Relaxed crystal structures

LiNbO2 (P63/mmc), relaxed in r2SCAN:
{"group": "P6_3/mmc", "cell": {"a": 2.886, "c": 10.791}, "sites": [["Li", "2a", 0, 0, 0], ["Nb", "2b", 0, 0, 0.25], ["O", "4f", "1/3", "2/3", 0.126]]}

LiIr3 (P63/mmc), relaxed in r2SCAN:
{"group": "P6_3/mmc", "cell": {"a": 2.697, "c": 17.673}, "sites": [["Li", "2d", "2/3", "1/3", 0.25], ["Ir", "2a", 0, 0, 0], ["Ir", "4f", "1/3", "2/3", 0.1249]]}

LiIr2B (P63/mmc), relaxed in r2SCAN:
{"group": "P6_3/mmc", "cell": {"a": 2.745, "c": 14.979}, "sites": [["Li", "2a", 0, 0, 0], ["B", "2d", "2/3", "1/3", 0.25], ["Ir", "4f", "1/3", "2/3", 0.1496]]}

LiPt2 (P63/mmc), relaxed in r2SCAN:
{"group": "P6_3/mmc", "cell": {"a": 5.224, "c": 8.465}, "sites": [["Li", "4f", "1/3", "2/3", 0.0706], ["Pt", "2a", 0, 0, 0], ["Pt", "6h", 0.8295, 0.659, 0.25]]}

LiPt3 (P63/mmc), relaxed in r2SCAN:
{"group": "P6_3/mmc", "cell": {"a": 5.445, "c": 8.915}, "sites": [["Li", "2a", 0, 0, 0], ["Li", "2c", "1/3", "2/3", 0.25], ["Pt", "6g", 0.5, 0, 0], ["Pt", "6h", 0.8341, 0.6682, 0.25]]}

LiPt2Cu (P63/mmc), relaxed in r2SCAN:
{"group": "P6_3/mmc", "cell": {"a": 2.723, "c": 17.01}, "sites": [["Li", "2d", "2/3", "1/3", 0.25], ["Cu", "2a", 0, 0, 0], ["Pt", "4f", "1/3", "2/3", 0.1249]]}

Li2Pt3Cu (P63/mmc), relaxed in r2SCAN:
{"group": "P6_3/mmc", "cell": {"a": 2.727, "c": 25.422}, "sites": [["Li", "4f", "2/3", "1/3", 0.1666], ["Cu", "2a", 0, 0, 0], ["Pt", "4f", "1/3", "2/3", 0.0837], ["Pt", "2c", "1/3", "2/3", 0.25]]}
